Relaxed structures from a DFT study of Ti on Ge's site at the I3 (T2) stacking fault on (0001) in Ge (P63/mmc)

They can include metastable forms, forms that only their symmetry keeps from distorting, and reference structures, such as a clean host or a free molecule. Many lattices were held, and may come from another functional. Learned potentials proposed many of the starting structures, and made any amorphous part.

A periodic cell with the fault and a point defect at one site (191 Ge and 1 Ti atoms), relaxed in r2SCAN:
192
Lattice="11.9986 -6.9274 0 0 13.8548 0 0 0 26.3789" pbc="T T T"
Ge 6 -3.463 0.021
Ge 10 -3.463 0.021
Ge 0.001 0 0.022
Ge 4 0 0.022
Ge 8 0 0.022
Ge 2.001 3.464 0.022
Ge 6 3.464 0.022
Ge 9.999 3.464 0.021
Ge 0.001 6.927 0.021
Ge 4 6.928 0.022
Ge 8 6.927 0.021
Ge 2.001 10.391 0.022
Ge 5.999 -3.463 2.49
Ge 10 -3.463 2.49
Ge 0 0 2.493
Ge 4 0 2.493
Ge 8 0 2.492
Ge 2.001 3.464 2.493
Ge 6 3.464 2.493
Ge 9.999 3.465 2.49
Ge 0.001 6.927 2.49
Ge 4 6.928 2.492
Ge 8 6.927 2.49
Ge 2.001 10.392 2.491
Ge 9.997 -5.772 3.319
Ge 3.999 -2.309 3.323
Ge 7.999 -2.311 3.319
Ge 1.999 1.154 3.324
Ge 5.999 1.154 3.324
Ge 10 1.155 3.319
Ge 0 4.618 3.323
Ge 3.999 4.618 3.323
Ge 7.999 4.618 3.323
Ge 1.998 8.083 3.319
Ge 6.001 8.083 3.319
Ge 0 11.544 3.32
Ge 3.999 -2.309 5.794
Ge 8 -2.314 5.788
Ge 1.998 1.153 5.795
Ge 6 1.153 5.795
Ge 10.003 1.155 5.788
Ge 0 4.618 5.793
Ge 3.999 4.62 5.795
Ge 7.998 4.618 5.793
Ge 11.997 4.614 5.789
Ge 1.997 8.086 5.788
Ge 6.001 8.085 5.788
Ge 9.994 8.083 5.789
Ge 6.001 -3.462 6.624
Ge 10.001 -3.464 6.624
Ge 4 0 6.627
Ge 8.007 -0.004 6.612
Ge 2 3.464 6.626
Ge 6 3.464 6.626
Ge 9.999 3.463 6.624
Ge 0.002 6.928 6.624
Ge 4 6.936 6.612
Ge 7.998 6.928 6.624
Ge 11.992 6.924 6.612
Ge 2 10.393 6.625
Ge 6 -3.462 9.098
Ge 10 -3.464 9.099
Ge 3.999 0 9.1
Ge 8.013 -0.008 9.08
Ge 2 3.464 9.1
Ge 6 3.464 9.1
Ge 9.998 3.463 9.099
Ge 0.001 6.927 9.098
Ge 4 6.944 9.08
Ge 7.998 6.927 9.098
Ge 11.985 6.92 9.08
Ge 2 10.393 9.099
Ge 3.999 -2.309 9.929
Ge 8 -2.311 9.925
Ge 1.98 1.144 9.907
Ge 6.017 1.144 9.906
Ge 10 1.154 9.926
Ge 0 4.618 9.928
Ge 3.999 4.639 9.906
Ge 7.998 4.618 9.928
Ge 11.996 4.617 9.926
Ge 1.998 8.083 9.925
Ge 5.999 8.084 9.926
Ge 9.996 8.081 9.926
Ge 4 -2.306 12.383
Ge 8.01 -2.32 12.379
Ge 1.956 1.129 12.353
Ge 6.041 1.131 12.353
Ge 10.012 1.149 12.379
Ge 0.003 4.617 12.382
Ge 7.997 4.618 12.382
Ge 11.987 4.608 12.38
Ge 3.999 4.666 12.353
Ge 1.996 8.097 12.379
Ge 6 8.096 12.379
Ge 9.984 8.077 12.379
Ge 7.998 -4.618 13.214
Ge 11.979 -4.624 13.208
Ge 6.014 -1.168 13.208
Ge 10.001 -1.157 13.209
Ti 3.998 2.308 13.241
Ge 8.017 2.304 13.208
Ge 1.995 5.792 13.208
Ge 6.004 5.791 13.208
Ge 9.996 5.772 13.21
Ge -0.001 9.236 13.214
Ge 3.998 9.24 13.209
Ge 1.985 12.687 13.209
Ge 8 -4.618 15.688
Ge 1.996 -1.152 15.687
Ge 6.003 -1.153 15.687
Ge 10 -1.156 15.685
Ge 0 2.305 15.687
Ge 4 2.31 15.749
Ge 7.999 2.304 15.686
Ge 2.003 5.775 15.686
Ge 5.996 5.775 15.686
Ge 9.997 5.772 15.686
Ge 0.001 9.237 15.688
Ge 4 9.239 15.686
Ge 9.999 -5.774 16.515
Ge 4 -2.306 16.51
Ge 8.001 -2.308 16.515
Ge 1.99 1.149 16.543
Ge 6.011 1.148 16.542
Ge 10.001 1.153 16.515
Ge 0.003 4.617 16.509
Ge 4 4.632 16.542
Ge 7.997 4.617 16.509
Ge 2.002 8.084 16.515
Ge 5.999 8.084 16.515
Ge -0.001 11.547 16.515
Ge 3.999 -2.308 18.965
Ge 8.001 -2.311 18.968
Ge 1.989 1.148 18.99
Ge 6.009 1.147 18.989
Ge 10 1.152 18.968
Ge 0.001 4.617 18.964
Ge 3.999 4.63 18.989
Ge 7.996 4.616 18.964
Ge 11.995 4.617 18.968
Ge 1.999 8.084 18.968
Ge 5.998 8.084 18.968
Ge 9.997 8.079 18.968
Ge 6 -3.462 19.794
Ge 10.001 -3.465 19.793
Ge 4 -0.001 19.799
Ge 8.009 -0.006 19.806
Ge 1.999 3.464 19.798
Ge 6 3.463 19.798
Ge 9.997 3.462 19.793
Ge 0.002 6.927 19.794
Ge 4 6.938 19.806
Ge 7.997 6.926 19.793
Ge 11.99 6.922 19.807
Ge 1.999 10.393 19.794
Ge 6 -3.463 22.268
Ge 10.001 -3.465 22.267
Ge 4.001 -0.001 22.271
Ge 8.004 -0.003 22.276
Ge 2 3.464 22.271
Ge 6.001 3.464 22.271
Ge 9.999 3.463 22.268
Ge 0.002 6.927 22.268
Ge 4 6.932 22.276
Ge 7.999 6.927 22.268
Ge 11.996 6.925 22.277
Ge 2 10.392 22.268
Ge 8 -2.313 23.101
Ge 1.999 1.154 23.1
Ge 6 1.153 23.1
Ge 10.001 1.154 23.101
Ge -0.001 4.618 23.1
Ge 3.999 4.619 23.1
Ge 7.999 4.618 23.1
Ge 11.997 4.615 23.102
Ge 1.998 8.084 23.101
Ge 6.001 8.083 23.101
Ge 9.996 8.082 23.101
Ge 3.999 11.544 23.1
Ge 9.998 -5.773 25.571
Ge 3.999 -2.31 25.57
Ge 7.999 -2.31 25.571
Ge 2 1.154 25.571
Ge 5.999 1.154 25.571
Ge 9.999 1.155 25.571
Ge 0 4.618 25.57
Ge 3.999 4.618 25.57
Ge 7.999 4.618 25.569
Ge 1.999 8.082 25.571
Ge 6 8.082 25.571
Ge 0 11.544 25.572

A periodic cell with the fault and a point defect at one site (191 Ge and 1 Ti atoms), relaxed in r2SCAN:
192
Lattice="11.9986 -6.9274 0 0 13.8548 0 0 0 26.3789" pbc="T T T"
Ge 6 -3.464 0.021
Ge 9.999 -3.464 0.018
Ge 0 0 0.02
Ge 3.999 0 0.02
Ge 7.999 -0.001 0.021
Ge 2 3.464 0.02
Ge 5.999 3.463 0.018
Ge 9.999 3.464 0.022
Ge 0.001 6.927 0.021
Ge 4 6.927 0.021
Ge 7.999 6.927 0.021
Ge 2 10.391 0.019
Ge 6.001 -3.464 2.491
Ge 9.999 -3.463 2.489
Ge 0.001 0 2.491
Ge 4.001 0 2.491
Ge 8.001 0 2.491
Ge 2.001 3.464 2.49
Ge 6.002 3.465 2.489
Ge 9.999 3.463 2.492
Ge 0.001 6.928 2.492
Ge 4 6.928 2.491
Ge 7.999 6.927 2.492
Ge 2.001 10.39 2.489
Ge 9.998 -5.772 3.319
Ge 7.999 -2.31 3.322
Ge 11.997 -2.309 3.319
Ge 2 1.154 3.32
Ge 6 1.155 3.319
Ge 9.999 1.154 3.324
Ge 4.001 4.618 3.319
Ge 7.999 4.618 3.323
Ge 2 8.081 3.323
Ge 5.999 8.082 3.323
Ge 0 11.544 3.319
Ge 3.999 11.544 3.319
Ge 9.995 -5.771 5.789
Ge 8 -2.309 5.794
Ge 11.995 -2.306 5.788
Ge 2.001 1.154 5.79
Ge 6.005 1.157 5.789
Ge 10 1.155 5.795
Ge 4.005 4.621 5.788
Ge 8 4.618 5.794
Ge 2 8.082 5.794
Ge 6 8.082 5.794
Ge 0 11.54 5.789
Ge 4 11.54 5.788
Ge 6.002 -3.463 6.625
Ge 10 -3.463 6.625
Ge 4.008 -0.003 6.608
Ge 8.002 0 6.625
Ge 2.002 3.47 6.607
Ge 6.001 3.464 6.625
Ge 10 3.464 6.626
Ge 0.002 6.928 6.625
Ge 4.001 6.928 6.625
Ge 8 6.928 6.625
Ge 11.995 6.924 6.608
Ge 2.001 10.391 6.625
Ge 6 -3.461 9.099
Ge 10 -3.464 9.099
Ge 4.005 -0.002 9.078
Ge 8 0.001 9.099
Ge 2.001 3.468 9.078
Ge 6.001 3.464 9.099
Ge 10.001 3.466 9.1
Ge 0.003 6.926 9.099
Ge 4.001 6.926 9.099
Ge 8.002 6.928 9.099
Ge 11.997 6.925 9.078
Ge 2.001 10.391 9.1
Ge 10.002 -5.774 9.926
Ge 3.999 -2.308 9.926
Ge 8 -2.309 9.927
Ge 2 1.154 9.895
Ge 5.998 1.154 9.925
Ge 10.001 1.155 9.924
Ge 0.002 4.616 9.925
Ge 3.999 4.616 9.925
Ge 8 4.619 9.927
Ge 2.001 8.081 9.927
Ge 6 8.083 9.924
Ge 0.002 11.547 9.927
Ge 7.997 -2.307 12.38
Ge 11.983 -2.29 12.381
Ti 2.001 1.154 12.418
Ge 6.025 1.159 12.381
Ge 10 1.154 12.375
Ge 4.017 4.637 12.381
Ge 8.002 4.62 12.38
Ge 11.992 4.594 12.382
Ge 2.001 8.078 12.381
Ge 6.001 8.082 12.374
Ge 9.975 8.086 12.381
Ge 4.008 11.521 12.382
Ge 11.939 -4.584 13.239
Ge 5.997 -1.153 13.209
Ge 9.987 -1.142 13.211
Ge 4.061 2.344 13.238
Ge 8.018 2.314 13.21
Ge 11.995 2.291 13.21
Ge 2 5.769 13.21
Ge 6.013 5.786 13.21
Ge 10.002 5.773 13.21
Ge 4.007 9.218 13.21
Ge 7.983 9.242 13.21
Ge 2.001 12.631 13.238
Ge 7.997 -4.618 15.686
Ge 11.978 -4.607 15.704
Ge 6.002 -1.155 15.687
Ge 9.999 -1.153 15.687
Ge 4.022 2.321 15.703
Ge 8.002 2.31 15.686
Ge 2.001 5.773 15.687
Ge 6.001 5.775 15.686
Ge 9.999 5.772 15.687
Ge -0.001 9.233 15.687
Ge 4.001 9.234 15.686
Ge 2.001 12.673 15.704
Ge 4.011 -2.315 16.524
Ge 8.002 -2.309 16.515
Ge 2.002 1.153 16.497
Ge 6.011 1.15 16.524
Ge 10 1.155 16.515
Ge 0.001 4.628 16.523
Ge 4.002 4.628 16.524
Ge 7.999 4.619 16.515
Ge 11.992 4.612 16.524
Ge 2.001 8.083 16.515
Ge 6 8.082 16.515
Ge 9.991 8.078 16.524
Ge 4.002 -2.312 18.974
Ge 8 -2.311 18.967
Ge 1.999 1.153 18.955
Ge 6.002 1.151 18.974
Ge 9.999 1.154 18.968
Ge 0 4.621 18.974
Ge 3.998 4.621 18.974
Ge 7.996 4.616 18.968
Ge 11.994 4.615 18.974
Ge 1.999 8.082 18.968
Ge 5.998 8.081 18.968
Ge 9.995 8.078 18.974
Ge 6.003 -3.465 19.798
Ge 9.999 -3.465 19.795
Ge 0.002 0.001 19.793
Ge 3.998 0 19.793
Ge 8.002 -0.003 19.798
Ge 2 3.46 19.793
Ge 5.998 3.463 19.796
Ge 9.995 3.462 19.799
Ge 0.001 6.93 19.798
Ge 3.999 6.931 19.798
Ge 7.995 6.925 19.798
Ge 2 10.391 19.795
Ge 6.001 -3.465 22.27
Ge 9.999 -3.464 22.268
Ge 0 0 22.267
Ge 3.999 0 22.267
Ge 8.001 -0.001 22.27
Ge 2 3.463 22.267
Ge 5.999 3.463 22.269
Ge 9.997 3.462 22.271
Ge 0 6.929 22.271
Ge 3.999 6.929 22.27
Ge 7.997 6.926 22.27
Ge 2 10.391 22.268
Ge 3.999 -2.31 23.098
Ge 7.999 -2.31 23.1
Ge 1.999 1.154 23.098
Ge 5.999 1.153 23.098
Ge 9.998 1.154 23.102
Ge -0.001 4.618 23.098
Ge 3.998 4.618 23.098
Ge 7.997 4.617 23.1
Ge 11.997 4.617 23.098
Ge 1.999 8.082 23.1
Ge 5.998 8.081 23.101
Ge 9.997 8.08 23.098
Ge 3.999 -2.31 25.569
Ge 7.998 -2.31 25.569
Ge 1.999 1.154 25.569
Ge 5.998 1.153 25.569
Ge 9.998 1.154 25.572
Ge -0.001 4.618 25.569
Ge 3.998 4.618 25.569
Ge 7.999 4.617 25.57
Ge 11.997 4.618 25.569
Ge 1.999 8.081 25.57
Ge 5.999 8.081 25.571
Ge 9.998 8.081 25.569

A periodic cell with the fault and a point defect at one site (191 Ge and 1 Ti atoms), relaxed in r2SCAN:
192
Lattice="11.9986 -6.9274 0 0 13.8548 0 0 0 26.3789" pbc="T T T"
Ge 6.002 -3.464 0.019
Ge 10 -3.463 0.017
Ge 0.002 0.001 0.023
Ge 4 0.001 0.024
Ge 8.002 0 0.019
Ge 2.001 3.464 0.024
Ge 6.001 3.465 0.017
Ge 9.999 3.464 0.019
Ge 0.001 6.929 0.019
Ge 4.001 6.929 0.019
Ge 7.999 6.928 0.019
Ge 2.001 10.392 0.018
Ge 6.002 -3.465 2.489
Ge 9.998 -3.462 2.487
Ge 0.004 0.002 2.495
Ge 3.999 0.002 2.496
Ge 8.002 0 2.489
Ge 2.001 3.462 2.495
Ge 6.004 3.466 2.487
Ge 9.999 3.463 2.489
Ge 0.001 6.931 2.489
Ge 4.001 6.93 2.489
Ge 7.998 6.927 2.489
Ge 2.001 10.389 2.487
Ge 9.996 -5.771 3.316
Ge 7.999 -2.309 3.322
Ge 11.996 -2.307 3.315
Ge 2 1.155 3.339
Ge 6.003 1.157 3.315
Ge 9.999 1.155 3.322
Ge 4.003 4.621 3.315
Ge 8.001 4.619 3.322
Ge 2 8.081 3.322
Ge 6 8.082 3.322
Ge 0 11.542 3.316
Ge 4 11.542 3.315
Ge 7.999 -2.309 5.794
Ge 11.99 -2.303 5.784
Ge 2 1.155 5.816
Ge 6.009 1.158 5.784
Ge 9.999 1.155 5.794
Ge 4.008 4.625 5.784
Ge 7.999 4.618 5.794
Ge 2 8.082 5.794
Ge 5.999 8.082 5.794
Ge 9.989 8.086 5.785
Ge -0.001 11.536 5.785
Ge 4 11.535 5.784
Ge 6.002 -3.465 6.626
Ge 9.999 -3.463 6.626
Ge 4.024 -0.013 6.611
Ge 8.003 0 6.626
Ge 2.001 3.492 6.611
Ge 6 3.464 6.625
Ge 9.998 3.462 6.626
Ge 0 6.931 6.626
Ge 4.001 6.931 6.627
Ge 7.997 6.927 6.626
Ge 11.977 6.915 6.612
Ge 2 10.391 6.626
Ge 10.002 -3.465 9.1
Ge 4.06 -0.035 9.072
Ge 8.017 -0.006 9.1
Ge 11.993 0.018 9.099
Ge 2 3.533 9.072
Ge 5.997 3.462 9.1
Ge 9.986 3.45 9.1
Ge 4.004 6.945 9.1
Ge 7.981 6.922 9.1
Ge 11.937 6.891 9.074
Ge 2 10.394 9.101
Ge 6.012 10.377 9.099
Ge 8.002 -2.312 9.928
Ge 11.991 -2.285 9.928
Ge 6.024 1.15 9.927
Ti 1.999 1.154 9.895
Ge 9.999 1.154 9.934
Ge 4.008 4.641 9.927
Ge 7.997 4.617 9.929
Ge 11.982 4.599 9.928
Ge 1.999 8.085 9.928
Ge 5.999 8.082 9.934
Ge 9.974 8.077 9.928
Ge 4.017 11.526 9.928
Ge 10.002 -5.774 12.384
Ge 3.999 -2.307 12.384
Ge 8.001 -2.311 12.382
Ge 2 1.154 12.418
Ge 5.997 1.154 12.384
Ge 9.999 1.154 12.385
Ge 0.002 4.616 12.384
Ge 3.998 4.615 12.384
Ge 7.998 4.617 12.382
Ge 2 8.083 12.382
Ge 5.999 8.081 12.385
Ge 0.001 11.547 12.384
Ge 11.994 -4.617 13.232
Ge 6 -1.156 13.21
Ge 10 -1.157 13.21
Ge 4.002 2.31 13.232
Ge 7.996 2.307 13.21
Ge 1.999 5.773 13.21
Ge 5.997 5.77 13.21
Ge 9.997 5.771 13.21
Ge -0.001 9.237 13.21
Ge 3.998 9.238 13.21
Ge 8 9.234 13.21
Ge 1.999 12.695 13.232
Ge 7.999 -4.619 15.687
Ge 11.992 -4.615 15.705
Ge 6.001 -1.155 15.688
Ge 9.999 -1.155 15.687
Ge 4.007 2.313 15.705
Ge 8 2.308 15.687
Ge 2 5.773 15.688
Ge 6 5.773 15.687
Ge 9.998 5.772 15.688
Ge 0 9.235 15.687
Ge 4 9.236 15.687
Ge 2 12.691 15.705
Ge 4.005 -2.312 16.52
Ge 8.001 -2.31 16.514
Ge 2.001 1.154 16.516
Ge 6.005 1.152 16.52
Ge 10 1.154 16.514
Ge 0.001 4.624 16.52
Ge 4.001 4.623 16.52
Ge 7.999 4.617 16.514
Ge 11.995 4.615 16.52
Ge 2.001 8.083 16.515
Ge 6 8.082 16.515
Ge 9.995 8.079 16.52
Ge 4.001 -2.311 18.971
Ge 7.999 -2.311 18.967
Ge 1.999 1.154 18.967
Ge 6 1.152 18.971
Ge 9.999 1.153 18.967
Ge 0 4.62 18.971
Ge 3.999 4.62 18.971
Ge 7.997 4.617 18.967
Ge 11.996 4.617 18.971
Ge 1.999 8.082 18.967
Ge 5.999 8.081 18.967
Ge 9.997 8.079 18.971
Ge 6.002 -3.465 19.796
Ge 10 -3.464 19.794
Ge 0.001 0 19.795
Ge 3.999 0 19.795
Ge 8.001 -0.002 19.795
Ge 2 3.463 19.795
Ge 5.999 3.463 19.795
Ge 9.997 3.462 19.795
Ge 0.001 6.929 19.796
Ge 4 6.929 19.795
Ge 7.998 6.925 19.795
Ge 2 10.391 19.794
Ge 6.002 -3.463 22.269
Ge 10.001 -3.464 22.268
Ge 0.002 0.001 22.268
Ge 4.001 0.001 22.268
Ge 8.001 0 22.268
Ge 2.001 3.464 22.268
Ge 6 3.464 22.269
Ge 10 3.464 22.268
Ge 0.002 6.929 22.268
Ge 4.001 6.929 22.268
Ge 8 6.927 22.268
Ge 2.001 10.392 22.268
Ge 9.999 -5.774 23.098
Ge 4.001 -2.309 23.099
Ge 8 -2.309 23.098
Ge 2 1.155 23.099
Ge 6 1.154 23.098
Ge 9.999 1.154 23.098
Ge 0.001 4.619 23.098
Ge 3.999 4.619 23.098
Ge 7.999 4.618 23.098
Ge 2 8.083 23.098
Ge 6 8.082 23.098
Ge 0 11.546 23.098
Ge 10 -5.774 25.569
Ge 4 -2.308 25.57
Ge 7.999 -2.309 25.567
Ge 2 1.155 25.57
Ge 5.999 1.154 25.569
Ge 9.999 1.155 25.567
Ge 0.001 4.618 25.569
Ge 3.999 4.619 25.569
Ge 7.999 4.618 25.567
Ge 2 8.082 25.567
Ge 6 8.082 25.567
Ge 0 11.547 25.569

A periodic cell with the fault and a point defect at one site (191 Ge and 1 Ti atoms), relaxed in r2SCAN:
192
Lattice="11.9986 -6.9274 0 0 13.8548 0 0 0 26.3789" pbc="T T T"
Ge 6 -3.463 0.021
Ge 10.001 -3.46 0.015
Ge 0.001 0.001 0.02
Ge 4.003 -0.002 0.015
Ge 8 0.001 0.02
Ge 2 3.467 0.015
Ge 6.001 3.464 0.021
Ge 9.997 3.464 0.015
Ge 0.001 6.928 0.021
Ge 4 6.928 0.02
Ge 7.998 6.926 0.014
Ge 2.004 10.391 0.015
Ge 5.999 -3.463 2.493
Ge 9.999 -3.457 2.483
Ge 0.001 0 2.491
Ge 4.007 -0.002 2.484
Ge 8 0 2.491
Ge 2.002 3.471 2.484
Ge 6.002 3.465 2.493
Ge 9.995 3.46 2.483
Ge 0.001 6.926 2.493
Ge 4 6.928 2.491
Ge 7.994 6.926 2.483
Ge 2.006 10.387 2.484
Ge 9.989 -5.767 3.301
Ge 3.998 -2.308 3.324
Ge 7.998 -2.308 3.322
Ge 2.01 1.16 3.301
Ge 6.001 1.155 3.322
Ge 9.998 1.153 3.322
Ge 0 4.616 3.324
Ge 4.001 4.619 3.322
Ge 8.001 4.619 3.324
Ge 2 8.08 3.323
Ge 5.998 8.082 3.322
Ge 0 11.534 3.301
Ge 9.989 -5.768 5.767
Ge 3.997 -2.308 5.799
Ge 7.998 -2.31 5.795
Ge 2.008 1.159 5.768
Ge 5.999 1.155 5.794
Ge 9.998 1.154 5.794
Ge 0 4.615 5.799
Ge 3.999 4.617 5.794
Ge 8.001 4.619 5.798
Ge 1.999 8.081 5.795
Ge 5.999 8.082 5.794
Ge 0 11.534 5.768
Ge 5.998 -3.463 6.625
Ge 9.996 -3.467 6.626
Ge 0 -0.001 6.576
Ge 3.999 0.005 6.626
Ge 7.999 0 6.625
Ge 2.004 3.46 6.626
Ge 6.001 3.465 6.625
Ge 10.003 3.462 6.626
Ge 0 6.926 6.625
Ge 4 6.927 6.625
Ge 8.001 6.932 6.626
Ge 1.996 10.39 6.626
Ge 5.996 -3.461 9.099
Ge 9.984 -3.45 9.102
Ti -0.001 0 9.082
Ge 4.018 0.005 9.102
Ge 8 0 9.096
Ge 9.993 3.445 9.101
Ge 2.014 3.477 9.102
Ge 6.001 3.464 9.098
Ge 0.001 6.923 9.099
Ge 4 6.928 9.096
Ge 7.98 6.932 9.101
Ge 2.004 10.371 9.102
Ge 3.996 -2.309 9.927
Ge 7.987 -2.298 9.93
Ge 9.998 1.14 9.93
Ge 6.014 1.159 9.93
Ge -0.001 4.615 9.927
Ge 4.011 4.628 9.93
Ge 8 4.619 9.927
Ge 2.004 8.066 9.93
Ge 5.986 8.088 9.93
Ge 9.954 -5.748 9.959
Ge 2.045 1.18 9.959
Ge -0.001 11.495 9.959
Ge 9.98 -5.762 12.405
Ge 4 -2.309 12.381
Ge 7.998 -2.308 12.384
Ge 2.019 1.166 12.405
Ge 6.002 1.155 12.384
Ge 9.999 1.153 12.383
Ge 0 4.618 12.381
Ge 4.002 4.619 12.384
Ge 8 4.618 12.381
Ge 2.001 8.08 12.384
Ge 5.998 8.083 12.383
Ge 0 11.524 12.405
Ge 7.984 -4.61 13.231
Ge 1.999 -1.155 13.21
Ge 5.998 -1.154 13.211
Ge 9.998 -1.156 13.21
Ge -0.001 2.309 13.21
Ge 4.013 2.317 13.231
Ge 8 2.309 13.21
Ge 2 5.771 13.21
Ge 6 5.773 13.21
Ge 9.998 5.772 13.21
Ge 0 9.219 13.231
Ge 3.998 9.236 13.211
Ge 7.992 -4.614 15.702
Ge 2.001 -1.155 15.686
Ge 5.998 -1.153 15.688
Ge 9.998 -1.156 15.688
Ge 0 2.31 15.686
Ge 4.007 2.314 15.702
Ge 8.001 2.309 15.688
Ge 2.001 5.771 15.688
Ge 6.001 5.774 15.688
Ge 9.998 5.773 15.686
Ge 0 9.228 15.702
Ge 3.998 9.237 15.688
Ge 9.999 -5.772 16.513
Ge 4 -2.308 16.515
Ge 7.998 -2.304 16.52
Ge 2.002 1.156 16.513
Ge 6.005 1.154 16.52
Ge 9.997 1.151 16.52
Ge 0.001 4.618 16.515
Ge 4.002 4.624 16.52
Ge 8 4.619 16.515
Ge 2.004 8.079 16.52
Ge 5.995 8.081 16.52
Ge 0.001 11.545 16.513
Ge 9.999 -5.774 18.965
Ge 3.999 -2.309 18.967
Ge 7.999 -2.307 18.97
Ge 1.999 1.154 18.965
Ge 6.001 1.153 18.97
Ge 9.996 1.153 18.97
Ge 0 4.618 18.967
Ge 3.999 4.62 18.97
Ge 7.998 4.618 18.967
Ge 2.001 8.081 18.97
Ge 5.997 8.08 18.97
Ge -0.001 11.546 18.966
Ge 6 -3.464 19.793
Ge 9.999 -3.464 19.793
Ge 0 0 19.793
Ge 4 0 19.793
Ge 8 0 19.799
Ge 2 3.463 19.793
Ge 5.999 3.464 19.793
Ge 9.999 3.464 19.793
Ge 0 6.928 19.793
Ge 4 6.928 19.8
Ge 8 6.928 19.793
Ge 2 10.391 19.793
Ge 6.001 -3.463 22.265
Ge 10 -3.463 22.266
Ge 0.001 0.001 22.267
Ge 4.001 0.001 22.266
Ge 8.001 0.001 22.27
Ge 2.002 3.464 22.266
Ge 6 3.464 22.265
Ge 10.001 3.464 22.266
Ge 0.001 6.929 22.265
Ge 4.001 6.928 22.27
Ge 8 6.928 22.266
Ge 2.001 10.392 22.266
Ge 9.999 -5.772 23.097
Ge 4.001 -2.31 23.094
Ge 7.999 -2.309 23.097
Ge 2 1.155 23.097
Ge 6 1.155 23.097
Ge 10 1.155 23.097
Ge 0.001 4.62 23.094
Ge 4.001 4.618 23.097
Ge 7.999 4.618 23.094
Ge 2 8.082 23.097
Ge 6 8.083 23.098
Ge 0 11.546 23.097
Ge 9.999 -5.773 25.568
Ge 4.002 -2.31 25.563
Ge 7.998 -2.309 25.568
Ge 2 1.155 25.568
Ge 6 1.155 25.568
Ge 10 1.153 25.568
Ge 0 4.62 25.563
Ge 4.001 4.618 25.568
Ge 7.997 4.617 25.563
Ge 1.999 8.081 25.568
Ge 5.998 8.083 25.568
Ge 0 11.545 25.568
